Relaxed surfaces of Y2IrGaW2O12 (P21)

Miller indices refer to the conventional cell with roughly a = 5.2 Å, b = 7.3 Å, c = 11.0 Å, beta = 90.9°. A slab's termination, or an adsorbate's site, needn't be the most stable one. Unless it was free, the lattice is the bulk crystal's, which may come from another functional.

A (001) slab (4 Ga, 4 Ir, 48 O, 8 W and 8 Y atoms), relaxed in r2SCAN:
72
Lattice="5.1536 7.3487 0 -5.1536 7.3487 0 0 0 25.8438" pbc="T T F"
O -0.411 3.851 6.307
O -0.631 7.18 6.301
O 4.523 7.18 6.301
O -0.412 11.2 6.308
Y -1.764 5.564 6.776
Y 3.39 5.565 6.776
O 0.851 1.859 7.589
O 0.852 9.208 7.589
Ga -4.847 7.428 7.815
Ga 0.307 7.428 7.815
W 0.418 3.592 7.89
W 0.418 10.94 7.891
O 2.188 4.103 8.191
O -0.137 5.457 8.227
O 2.188 11.452 8.192
O -0.137 12.806 8.227
O -3.046 6.911 8.382
O 2.108 6.911 8.382
O -0.603 3.146 9.356
O -0.604 10.494 9.356
O -0.642 7.851 9.463
O 4.512 7.851 9.464
W -2.323 7.329 10.032
W 2.831 7.329 10.033
O -2.984 9.095 10.083
O 2.17 9.095 10.083
Ir -2.372 3.674 10.169
Ir -2.373 11.022 10.169
O -1.788 5.562 10.38
O 3.365 5.562 10.38
Y 0.133 1.883 11.215
Y 0.133 9.232 11.215
O -3.818 7.053 11.336
O 1.336 7.053 11.336
O 1.19 3.986 11.447
O 1.19 11.334 11.446
O -1.376 7.66 11.901
O 3.778 7.66 11.901
O -1.522 3.379 12.012
O -1.522 10.727 12.012
Y -0.319 5.557 12.133
Y -0.319 12.905 12.133
O -3.551 9.236 12.968
O 1.602 9.237 12.967
Ir -2.967 7.348 13.178
Ir 2.187 7.348 13.179
W 2.137 3.654 13.315
O -2.356 5.42 13.264
O 2.798 5.42 13.265
W 2.138 11.003 13.315
O 0.455 4.177 13.884
O 0.456 11.526 13.884
O -4.736 6.821 13.992
O 0.418 6.819 13.992
O -2.294 10.585 14.966
O 2.859 10.585 14.966
O -0.05 1.783 15.121
O -0.049 9.131 15.121
O -2.374 7.778 15.156
O 2.779 7.776 15.157
Ga -0.493 3.753 15.533
W -0.604 7.266 15.457
W 4.549 7.265 15.458
Ga -0.493 11.102 15.533
O -1.039 5.533 15.758
O -1.036 12.881 15.758
Y -3.577 9.239 16.572
Y 1.577 9.238 16.572
O 0.444 3.506 17.047
O -4.929 7.525 17.041
O 0.226 7.524 17.04
O 0.443 10.852 17.047

A (001) slab with H2O added as an adsorbate (4 Ga, 2 H, 4 Ir, 49 O, 8 W and 8 Y atoms), relaxed in r2SCAN with the first 22 atoms held:
75
Lattice="5.1536 7.3487 0 -5.1536 7.3487 0 0 0 25.8438" pbc="T T F"
O -0.411 3.851 6.307
O -0.631 7.18 6.301
O 4.523 7.18 6.301
O -0.412 11.2 6.308
Y -1.764 5.564 6.776
Y 3.39 5.565 6.776
O 0.851 1.859 7.589
O 0.852 9.208 7.589
Ga -4.847 7.428 7.815
Ga 0.307 7.428 7.815
W 0.418 3.592 7.89
W 0.418 10.94 7.891
O 2.188 4.103 8.191
O -0.137 5.457 8.227
O 2.188 11.452 8.192
O -0.137 12.806 8.227
O -3.046 6.911 8.382
O 2.108 6.911 8.382
O -0.603 3.146 9.356
O -0.604 10.494 9.356
O -0.642 7.851 9.463
O 4.512 7.851 9.464
W -2.332 7.341 10.037
W 2.84 7.304 10.03
O -3.003 9.105 10.065
O 2.214 9.093 10.109
Ir -2.354 3.676 10.187
Ir -2.367 11.024 10.178
O -1.785 5.572 10.388
O 3.388 5.553 10.393
Y 0.124 1.862 11.191
Y 0.185 9.216 11.219
O -3.841 7.034 11.302
O 1.298 7.068 11.286
O 1.15 4.011 11.425
O 1.247 11.314 11.559
O 3.814 7.599 11.891
O -1.415 7.708 11.89
O -1.459 3.375 11.976
O -1.454 10.685 12.027
Y -0.341 5.634 12.131
Y -0.251 12.892 12.196
O -3.602 9.231 12.942
O 1.69 9.192 13.023
Ir 2.234 7.299 13.116
W 2.151 3.658 13.202
O 2.879 5.404 13.19
Ir -3.015 7.307 13.185
O -2.345 5.417 13.338
W 2.26 10.95 13.372
O 0.491 4.442 13.886
O 0.39 7.155 14.034
O 0.487 13.859 14.103
O 0.675 11.178 14.241
O -1.741 3.251 14.784
O 3.151 7.434 14.893
O -2.541 10.672 14.877
O -2.113 7.782 14.985
O 0.321 1.112 15.587
Ga -0.262 4.309 15.555
W -0.261 7.603 15.656
W 4.619 6.785 15.751
H -2.965 6.471 15.986
Ga 0.209 10.846 16.15
O -0.806 12.351 16.177
O -0.605 5.958 16.347
O 1.266 8.062 16.432
Y -3.187 9.34 16.435
O -0.871 9.34 16.453
O -3.603 6.295 16.709
Y 3.246 9.33 16.668
O 0.167 3.264 16.933
H -3.437 5.346 16.99
O 1.767 10.892 17.021
O 4.091 7.416 17.387

A (001) slab with H2O added as an adsorbate (4 Ga, 2 H, 4 Ir, 49 O, 8 W and 8 Y atoms), relaxed in r2SCAN with the first 22 atoms held:
75
Lattice="5.1536 7.3487 0 -5.1536 7.3487 0 0 0 25.8438" pbc="T T F"
O -0.411 3.851 6.307
O -0.631 7.18 6.301
O 4.523 7.18 6.301
O -0.412 11.2 6.308
Y -1.764 5.564 6.776
Y 3.39 5.565 6.776
O 0.851 1.859 7.589
O 0.852 9.208 7.589
Ga -4.847 7.428 7.815
Ga 0.307 7.428 7.815
W 0.418 3.592 7.89
W 0.418 10.94 7.891
O 2.188 4.103 8.191
O -0.137 5.457 8.227
O 2.188 11.452 8.192
O -0.137 12.806 8.227
O -3.046 6.911 8.382
O 2.108 6.911 8.382
O -0.603 3.146 9.356
O -0.604 10.494 9.356
O -0.642 7.851 9.463
O 4.512 7.851 9.464
W -2.311 7.311 10.038
W 2.818 7.338 10.035
O -2.96 9.091 10.099
O 2.176 9.11 10.067
Ir -2.36 3.685 10.176
Ir -2.364 11.026 10.17
O -1.758 5.563 10.423
O 3.374 5.569 10.383
Y 0.17 1.868 11.217
Y 0.141 9.229 11.188
O 1.304 7.051 11.292
O -3.82 7.073 11.354
O 1.177 11.369 11.425
O 1.217 3.982 11.515
O -1.332 7.643 11.88
O 3.749 7.682 11.9
O -1.475 3.347 12.028
O -1.478 10.725 11.966
Y -0.316 12.974 12.115
Y -0.261 5.589 12.25
O -3.509 9.212 13.024
O 1.515 9.242 12.969
Ir -2.844 7.35 13.179
Ir 2.139 7.32 13.171
W 2.173 11.019 13.24
W 2.221 3.636 13.311
O -2.265 5.422 13.301
O 2.805 5.431 13.286
O 0.472 11.73 13.845
O 0.603 3.976 14.135
O 0.389 6.741 14.119
O -4.614 7.094 14.158
O -1.878 10.573 14.756
O 3.159 7.697 14.874
O 2.614 10.607 14.893
O -1.859 7.662 14.958
Ga -0.312 11.415 15.476
W 4.882 7.405 15.715
W -0.464 6.685 15.893
Ga 0.196 3.493 16.013
O -0.885 4.966 16.221
O -0.778 1.942 16.25
O -0.63 13.029 16.279
Y 2.122 9.011 16.355
O 1.184 7.047 16.522
O 0.125 10.008 16.503
Y -2.205 9.175 16.611
O -4.008 7.745 16.739
O 1.639 3.409 17.02
O -1.16 7.441 17.384
H 2.844 6.661 17.895
O 3.262 7.534 17.981
H 4.046 7.456 18.537

A (001) slab with H2O added as an adsorbate (4 Ga, 2 H, 4 Ir, 49 O, 8 W and 8 Y atoms), relaxed in r2SCAN with the first 22 atoms held:
75
Lattice="5.1536 7.3487 0 -5.1536 7.3487 0 0 0 25.8438" pbc="T T F"
O -0.411 3.851 6.307
O -0.631 7.18 6.301
O 4.523 7.18 6.301
O -0.412 11.2 6.308
Y -1.764 5.564 6.776
Y 3.39 5.565 6.776
O 0.851 1.859 7.589
O 0.852 9.208 7.589
Ga -4.847 7.428 7.815
Ga 0.307 7.428 7.815
W 0.418 3.592 7.89
W 0.418 10.94 7.891
O 2.188 4.103 8.191
O -0.137 5.457 8.227
O 2.188 11.452 8.192
O -0.137 12.806 8.227
O -3.046 6.911 8.382
O 2.108 6.911 8.382
O -0.603 3.146 9.356
O -0.604 10.494 9.356
O -0.642 7.851 9.463
O 4.512 7.851 9.464
W -2.323 7.343 10.037
W 2.837 7.297 10.034
O -2.973 9.106 10.059
O 2.19 9.089 10.119
Ir -2.37 3.674 10.187
Ir -2.355 11.04 10.155
O -1.8 5.566 10.39
O 3.425 5.568 10.421
Y 0.128 1.877 11.181
Y 0.164 9.23 11.219
O 1.296 7.032 11.274
O 1.171 3.995 11.381
O -3.836 7.069 11.352
O 1.242 11.358 11.563
O -1.389 7.65 11.91
O 3.766 7.668 11.915
O -1.521 3.355 12.004
O -1.447 10.729 11.967
Y -0.303 5.535 12.089
Y -0.256 12.969 12.323
O -3.58 9.227 12.886
Ir 2.183 7.325 13.127
O 1.483 9.231 13.104
W 2.211 3.629 13.225
O 2.83 5.436 13.22
Ir -3.001 7.342 13.197
O -2.239 5.436 13.417
W 2.233 10.978 13.377
O 0.528 4.195 13.895
O 0.449 6.834 14.077
O -4.756 6.866 14.211
O 0.635 11.531 14.166
O -2.143 10.534 14.715
O -1.958 3.064 14.799
O 3.002 7.692 14.923
O -2.088 7.723 15.067
O 0.444 1.757 15.372
W -0.633 6.734 15.49
Ga -0.029 3.559 15.612
W 4.67 7.544 15.845
Ga 0.077 11.551 16.037
O -1.09 5.113 16.082
Y 1.841 9.094 16.373
O -0.661 13.131 16.43
Y -2.668 9.464 16.618
O -0.42 9.915 16.605
H -2.663 4.517 16.68
O 0.285 7.438 16.801
O 1.228 3.725 16.891
O 1.739 11.301 16.919
O -3.946 7.542 17.128
O 3.707 8.424 17.169
H -3.956 6.793 17.73

A (001) slab (4 Ga, 4 Ir, 48 O, 8 W and 8 Y atoms), relaxed in r2SCAN with the first 22 atoms held:
72
Lattice="5.1536 7.3487 0 -5.1536 7.3487 0 0 0 25.8438" pbc="T T F"
O -0.411 3.851 6.307
O -0.631 7.18 6.301
O 4.523 7.18 6.301
O -0.412 11.2 6.308
Y -1.764 5.564 6.776
Y 3.39 5.565 6.776
O 0.851 1.859 7.589
O 0.852 9.208 7.589
Ga -4.847 7.428 7.815
Ga 0.307 7.428 7.815
W 0.418 3.592 7.89
W 0.418 10.94 7.891
O 2.188 4.103 8.191
O -0.137 5.457 8.227
O 2.188 11.452 8.192
O -0.137 12.806 8.227
O -3.046 6.911 8.382
O 2.108 6.911 8.382
O -0.603 3.146 9.356
O -0.604 10.494 9.356
O -0.642 7.851 9.463
O 4.512 7.851 9.464
W -2.32 7.34 10.039
W 2.835 7.297 10.033
O -2.977 9.101 10.066
O 2.198 9.091 10.126
Ir -2.355 11.034 10.142
Ir -2.365 3.678 10.202
O -1.791 5.567 10.394
O 3.427 5.562 10.419
Y 0.114 1.869 11.18
Y 0.176 9.225 11.229
O 1.289 7.031 11.266
O 1.191 3.976 11.396
O -3.834 7.059 11.351
O 1.263 11.355 11.613
O -1.399 7.645 11.93
O 3.744 7.645 11.913
O -1.456 10.711 11.935
O -1.488 3.368 11.998
Y -0.301 5.526 12.107
Y -0.264 12.944 12.297
O -3.651 9.198 12.922
Ir 2.149 7.302 13.123
O 1.5 9.232 13.112
W 2.219 3.595 13.214
O 2.825 5.412 13.239
Ir -3.026 7.318 13.207
O -2.18 5.436 13.445
W 2.282 10.947 13.434
O 0.583 4.158 13.935
O 0.393 6.866 14.079
O -4.861 6.958 14.12
O 0.793 11.574 14.321
O -1.981 10.39 14.576
O -1.783 2.994 14.734
O 2.899 7.595 14.962
O -2.279 7.631 15.187
W -0.715 6.733 15.478
O 0.537 1.644 15.702
Ga 0.012 3.537 15.664
W 4.576 7.532 15.759
O -0.971 5.108 16.089
Ga 0.589 11.703 16.324
Y 1.828 9.107 16.619
Y -2.399 9.649 16.565
O -0.027 13.383 16.637
O 1.396 3.808 16.796
O 0.055 7.585 16.804
O -0.368 10.219 16.767
O 2.108 11.083 17.04
O 3.725 8.245 17.227

A (001) slab with NH3 added as an adsorbate (4 Ga, 3 H, 4 Ir, 1 N, 48 O, 8 W and 8 Y atoms), relaxed in r2SCAN with the first 22 atoms held:
76
Lattice="5.1536 7.3487 0 -5.1536 7.3487 0 0 0 25.8438" pbc="T T F"
O -0.411 3.851 6.307
O -0.631 7.18 6.301
O 4.523 7.18 6.301
O -0.412 11.2 6.308
Y -1.764 5.564 6.776
Y 3.39 5.565 6.776
O 0.851 1.859 7.589
O 0.852 9.208 7.589
Ga -4.847 7.428 7.815
Ga 0.307 7.428 7.815
W 0.418 3.592 7.89
W 0.418 10.94 7.891
O 2.188 4.103 8.191
O -0.137 5.457 8.227
O 2.188 11.452 8.192
O -0.137 12.806 8.227
O -3.046 6.911 8.382
O 2.108 6.911 8.382
O -0.603 3.146 9.356
O -0.604 10.494 9.356
O -0.642 7.851 9.463
O 4.512 7.851 9.464
W -2.333 7.338 10.033
W 2.841 7.306 10.034
O -3.015 9.095 10.081
O 2.214 9.098 10.112
Ir -2.351 3.684 10.164
Ir -2.38 11.013 10.183
O 3.361 5.55 10.394
O -1.772 5.576 10.373
Y 0.088 1.881 11.199
Y 0.185 9.225 11.216
O -3.865 7.004 11.287
O 1.311 7.113 11.327
O 1.149 3.991 11.438
O 1.248 11.326 11.461
O 3.801 7.59 11.926
O -1.423 7.705 11.891
O -1.489 3.411 11.974
O -1.503 10.669 12.033
Y -0.315 5.593 12.123
Y -0.282 12.877 12.196
O -3.67 9.238 12.944
Ir -3.038 7.32 13.134
O 1.774 9.217 13.125
O 2.813 5.392 13.189
Ir 2.223 7.295 13.18
W 2.152 3.627 13.282
O -2.259 5.47 13.289
W 2.17 11.02 13.331
O 0.53 11.411 13.84
O 0.491 4.388 13.961
O 0.457 7.122 14.146
O 0.541 13.913 14.194
O -2.082 7.868 14.823
O -2.46 10.559 14.912
O -1.975 3.524 14.955
O 3.045 7.184 15.032
O -0.048 1.239 15.434
Ga -0.383 4.391 15.601
W -0.455 7.734 15.583
O 0.981 9.026 15.77
W -0.454 14.023 15.803
O -0.474 12.188 16.285
O -0.521 6.111 16.403
Y -3.481 9.225 16.446
Y 3.22 9.189 16.476
H -2.972 6.295 16.618
Ga 0.107 10.497 16.624
N -3.729 6.895 16.933
O -1.151 9.091 16.914
O 0.019 3.291 16.963
O 4.046 7.36 17.39
O 1.637 10.564 17.714
H -3.961 6.61 17.878
H 1.787 11.358 18.233

A (001) slab with NH3 added as an adsorbate (4 Ga, 3 H, 4 Ir, 1 N, 48 O, 8 W and 8 Y atoms), relaxed in r2SCAN with the first 22 atoms held:
76
Lattice="5.1536 7.3487 0 -5.1536 7.3487 0 0 0 25.8438" pbc="T T F"
O -0.411 3.851 6.307
O -0.631 7.18 6.301
O 4.523 7.18 6.301
O -0.412 11.2 6.308
Y -1.764 5.564 6.776
Y 3.39 5.565 6.776
O 0.851 1.859 7.589
O 0.852 9.208 7.589
Ga -4.847 7.428 7.815
Ga 0.307 7.428 7.815
W 0.418 3.592 7.89
W 0.418 10.94 7.891
O 2.188 4.103 8.191
O -0.137 5.457 8.227
O 2.188 11.452 8.192
O -0.137 12.806 8.227
O -3.046 6.911 8.382
O 2.108 6.911 8.382
O -0.603 3.146 9.356
O -0.604 10.494 9.356
O -0.642 7.851 9.463
O 4.512 7.851 9.464
W -2.336 7.334 10.036
W 2.843 7.313 10.035
O -2.981 9.107 10.07
O 2.193 9.091 10.1
Ir -2.361 3.676 10.179
Ir -2.363 11.029 10.173
O -1.777 5.567 10.387
O 3.389 5.561 10.415
Y 0.141 1.888 11.196
Y 0.173 9.204 11.215
O -3.854 7.04 11.284
O 1.184 4.016 11.431
O 1.338 7.072 11.356
O 1.214 11.326 11.531
O 3.831 7.641 11.876
O -1.405 7.682 11.892
O -1.478 3.374 11.977
O -1.479 10.684 12.021
Y -0.314 5.609 12.123
Y -0.273 12.938 12.219
O -3.648 9.239 12.992
O 1.667 9.198 13.029
Ir -3.007 7.314 13.16
Ir 2.322 7.335 13.174
W 2.193 3.659 13.256
O -2.351 5.421 13.293
O 2.893 5.413 13.298
W 2.186 10.983 13.324
O 0.5 4.367 13.869
O 0.509 7.054 14.084
O 0.403 14.046 14.092
O 0.588 11.255 14.193
O -1.882 3.239 14.757
O -1.959 7.732 14.824
O -2.434 10.592 14.883
O 3.348 7.616 14.951
Ga -0.345 4.105 15.476
W -0.26 7.397 15.673
W -0.407 13.991 15.88
Ga 0.126 10.752 16.094
O -0.654 5.723 16.298
Y -3.097 9.009 16.323
O -0.868 12.291 16.271
O 0.107 2.706 16.495
O -3.89 6.97 16.453
O -0.844 9.172 16.451
O 1.224 7.735 16.587
Y 2.987 9.159 16.571
O 1.604 10.657 17.038
O 4.125 7.485 17.379
H -4.396 8.166 18.631
N -3.485 8.614 18.75
H -2.883 7.931 19.197
H -3.603 9.386 19.396

A (001) slab with NH3 added as an adsorbate (4 Ga, 3 H, 4 Ir, 1 N, 48 O, 8 W and 8 Y atoms), relaxed in r2SCAN with the first 22 atoms held:
76
Lattice="5.1536 7.3487 0 -5.1536 7.3487 0 0 0 25.8438" pbc="T T F"
O -0.411 3.851 6.307
O -0.631 7.18 6.301
O 4.523 7.18 6.301
O -0.412 11.2 6.308
Y -1.764 5.564 6.776
Y 3.39 5.565 6.776
O 0.851 1.859 7.589
O 0.852 9.208 7.589
Ga -4.847 7.428 7.815
Ga 0.307 7.428 7.815
W 0.418 3.592 7.89
W 0.418 10.94 7.891
O 2.188 4.103 8.191
O -0.137 5.457 8.227
O 2.188 11.452 8.192
O -0.137 12.806 8.227
O -3.046 6.911 8.382
O 2.108 6.911 8.382
O -0.603 3.146 9.356
O -0.604 10.494 9.356
O -0.642 7.851 9.463
O 4.512 7.851 9.464
W -2.333 7.343 10.04
W 2.841 7.3 10.032
O -3.006 9.107 10.061
O 2.22 9.093 10.112
Ir -2.353 3.678 10.188
Ir -2.364 11.027 10.169
O -1.787 5.575 10.388
O 3.401 5.554 10.396
Y 0.121 1.862 11.187
Y 0.194 9.214 11.22
O -3.839 7.034 11.309
O 1.304 7.069 11.292
O 1.142 4.018 11.4
O 1.251 11.319 11.567
O 3.823 7.603 11.895
O -1.422 7.714 11.891
O -1.456 3.381 11.975
O -1.444 10.684 12.008
Y -0.341 5.641 12.134
Y -0.235 12.91 12.221
O -3.623 9.234 12.949
O 1.695 9.194 13.029
Ir 2.25 7.305 13.124
W 2.159 3.668 13.159
O 2.879 5.412 13.168
Ir -3.015 7.311 13.202
O -2.335 5.419 13.354
W 2.265 10.949 13.371
O 0.506 4.436 13.88
O 0.385 7.142 14.018
O 0.504 13.86 14.159
O 0.686 11.174 14.255
O -1.732 3.223 14.773
O -2.448 10.683 14.804
O 3.201 7.421 14.893
O -2.106 7.841 14.964
Ga -0.302 4.318 15.529
W -0.277 7.584 15.643
O 0.35 1.016 15.821
W 4.627 6.682 15.818
Ga 0.235 10.776 16.152
O -0.835 12.244 16.196
O -0.676 5.951 16.33
H -2.934 6.533 16.333
O 1.265 7.99 16.412
Y -3.144 9.448 16.374
O -0.862 9.297 16.499
Y 3.276 9.224 16.637
O 0.197 3.301 16.894
N -3.696 6.153 16.893
O 1.779 10.723 17.035
H -3.457 5.155 17.065
O 3.98 7.271 17.426
H -3.717 6.597 17.805

A (001) slab (4 Ga, 4 Ir, 48 O, 8 W and 8 Y atoms), relaxed in r2SCAN with the first 22 atoms held:
72
Lattice="5.1536 7.3487 0 -5.1536 7.3487 0 0 0 25.8438" pbc="T T F"
O -0.411 3.851 6.307
O -0.631 7.18 6.301
O 4.523 7.18 6.301
O -0.412 11.2 6.308
Y -1.764 5.564 6.776
Y 3.39 5.565 6.776
O 0.851 1.859 7.589
O 0.852 9.208 7.589
Ga -4.847 7.428 7.815
Ga 0.307 7.428 7.815
W 0.418 3.592 7.89
W 0.418 10.94 7.891
O 2.188 4.103 8.191
O -0.137 5.457 8.227
O 2.188 11.452 8.192
O -0.137 12.806 8.227
O -3.046 6.911 8.382
O 2.108 6.911 8.382
O -0.603 3.146 9.356
O -0.604 10.494 9.356
O -0.642 7.851 9.463
O 4.512 7.851 9.464
W -2.336 7.336 10.035
W 2.844 7.309 10.035
O -2.984 9.108 10.068
O 2.198 9.09 10.103
Ir -2.362 3.676 10.181
Ir -2.362 11.031 10.17
O -1.78 5.569 10.387
O 3.396 5.56 10.42
Y 0.135 1.887 11.194
Y 0.178 9.205 11.215
O -3.857 7.042 11.283
O 1.181 4.018 11.427
O 1.338 7.069 11.356
O 1.217 11.327 11.534
O 3.832 7.639 11.881
O -1.407 7.685 11.89
O -1.479 3.376 11.979
O -1.475 10.684 12.015
Y -0.32 5.612 12.126
Y -0.261 12.944 12.238
O -3.654 9.24 12.989
O 1.668 9.199 13.028
W 2.193 3.665 13.234
Ir -3.011 7.314 13.158
Ir 2.321 7.339 13.176
O -2.35 5.422 13.296
O 2.888 5.416 13.295
W 2.188 10.981 13.332
O 0.503 4.367 13.868
O 0.504 7.061 14.085
O 0.416 14.041 14.12
O 0.584 11.252 14.187
O -1.881 3.241 14.766
O -1.967 7.73 14.825
O 3.348 7.642 14.947
O -2.42 10.586 14.858
Ga -0.337 4.098 15.476
W -0.261 7.393 15.679
W -0.438 14.003 15.904
Ga 0.109 10.75 16.098
O -0.643 5.717 16.292
Y -3.091 9.018 16.259
O -0.877 12.288 16.255
O 0.124 2.7 16.497
O -3.94 7.058 16.519
O -0.87 9.167 16.471
O 1.217 7.755 16.577
Y 2.988 9.174 16.605
O 1.592 10.661 17.025
O 4.022 7.428 17.38
